Relaxed surfaces of In2W3O12 (Pbcn)

Miller indices refer to the conventional cell with roughly a = 13.7 Å, b = 9.9 Å, c = 10.0 Å. A slab's termination, or an adsorbate's site, needn't be the most stable one. Unless it was free, the lattice is the bulk crystal's, which may come from another functional.

A (100) slab (8 In, 48 O and 12 W atoms), relaxed in r2SCAN with the first 24 atoms held:
68
Lattice="9.7001 0 0 0 9.7956 0 0 0 27.8092" pbc="T T F"
O 8.905 3.191 11.791
O 0.795 8.089 11.791
In 7.283 4.543 12.149
In 2.417 9.441 12.149
O 4.076 0.942 12.432
O 5.624 5.84 12.432
W 5.832 1.184 12.5
W 3.868 6.082 12.5
O 6.144 2.89 12.88
O 3.556 7.788 12.88
O 6.547 0.131 13.733
O 3.153 5.029 13.733
O 1.697 0.131 14.076
O 8.003 5.029 14.076
O 1.294 2.89 14.929
O 8.406 7.788 14.929
W 0.982 1.184 15.309
W 8.718 6.082 15.309
O 8.926 0.942 15.378
O 0.774 5.84 15.378
In 2.433 4.543 15.66
In 7.267 9.441 15.66
O 4.055 3.191 16.019
O 5.645 8.089 16.019
O 6.555 4.703 7.481
O 3.146 9.601 7.481
O 6.246 1.942 8.168
O 3.454 6.839 8.168
W 5.817 3.649 8.604
O 4.015 3.892 8.576
W 3.883 8.546 8.604
O 5.685 8.789 8.576
In 7.201 0.318 9.038
In 2.499 5.216 9.038
O 8.893 1.602 9.344
O 0.807 6.5 9.344
O 1.177 3.671 9.646
O 8.523 8.569 9.646
O 6.473 4.027 10.225
O 3.227 8.925 10.225
W 0.218 2.449 10.52
W 9.483 7.347 10.52
O 6.565 0.752 10.959
O 3.135 5.65 10.959
O 1.273 1.27 11.307
O 8.427 6.168 11.307
O 6.123 1.27 16.502
O 3.577 6.168 16.502
O 1.715 0.752 16.851
O 7.985 5.65 16.851
W 5.068 2.449 17.289
W 4.633 7.347 17.289
O 1.623 4.027 17.584
O 8.077 8.925 17.584
O 6.027 3.671 18.163
O 3.673 8.569 18.163
O 4.043 1.602 18.465
O 5.657 6.5 18.465
In 2.351 0.318 18.771
In 7.349 5.216 18.771
W 0.967 3.649 19.205
O 8.865 3.892 19.234
W 8.734 8.546 19.205
O 0.835 8.789 19.234
O 1.396 1.942 19.641
O 8.304 6.839 19.641
O 1.705 4.703 20.328
O 7.996 9.601 20.328
